Crystal record: AgNb3O8 (C2/c)

This crystal was modelled from LiNb3O8 (C2/c; itself a constructed crystal) by replacing Li by Ag.

Our DFT code relaxed the cell in HSE06, with our DFT code's soft PAW datasets, plane waves to 420 eV, Gaussian smearing of 0.02 eV, and energies, forces and stresses corrected to twice the k-points along each axis by r2SCAN's change. A copy was also relaxed with r2SCAN (our DFT code) and the machine-learned potential MACE-MPA-0.

Computing times, on virtual CPUs of a shared Intel Xeon server
Method | k-points | One run
HSE06 (our DFT code) | 2×2×3 | 2.2 min on 2 CPUs
r2SCAN (our DFT code) | 3×3×4 | 1.9 min on 2 CPUs
TM (VASP) | 3×3×4 | not given
r2SCAN+D3(BJ) (our DFT code) | 3×3×4 | 2 min on 1 CPU
HISS (our DFT code) | 2×2×3 | 2.3 min on 2 CPUs
MACE-MPA-0 | n/a | 1.6 s on 1 CPU
One run is the wall time to compute the 24-atom cell from scratch, at fixed geometry with those k-points, plus any analysis of its bands, orbitals and charges, which differs between methods. Semilocal runs correct the energies, forces and stresses of HSE06 (our DFT code) and HISS (our DFT code) for a coarse k-mesh, and a single run's time leaves them out.

The HSE06 k-mesh is coarse, which can put its gap about 0.05 eV off.

Property | HSE06 | r2SCAN | MACE-MPA-0
Band gap (eV) | 3.24 | 1.93 | n/a
Formation energy (eV/atom) | −2.415 | −2.560 | −2.413
Volume per atom (Å³) | 12.59 | 12.55 | 13.11
Bulk modulus (GPa) | n/a | n/a | 101
Harmonic-mean electron mass (m_e) | n/a | 1.628 | n/a
Harmonic-mean hole mass (m_e) | n/a | 2.04 | n/a

In HSE06 the gap is indirect. PBEsol in our DFT code disagrees on the bulk modulus, giving 128 GPa.

At 0 K, HSE06 finds no imaginary vibration at the zone centre.

{"space_group": "C2/c (No. 15)", "abc_angstrom": [9.745, 12, 5.168], "angles": [90, 90.98, 90], "sites": [["Ag", "4e", 0, 0.1464, 0.75], ["O", "8f", 0.1276, 0.199, 0.1467], ["O", "8f", 0.1124, 0.6697, 0.0724], ["O", "8f", 0.125, 0.4281, 0.0811], ["O", "8f", 0.1643, 0.0373, 0.5405], ["Nb", "4e", 0, 0.3348, 0.25], ["Nb", "8f", 0.2495, 0.0909, 0.2431]]}

Ag has 6 O at 2.35 to 2.64 Å.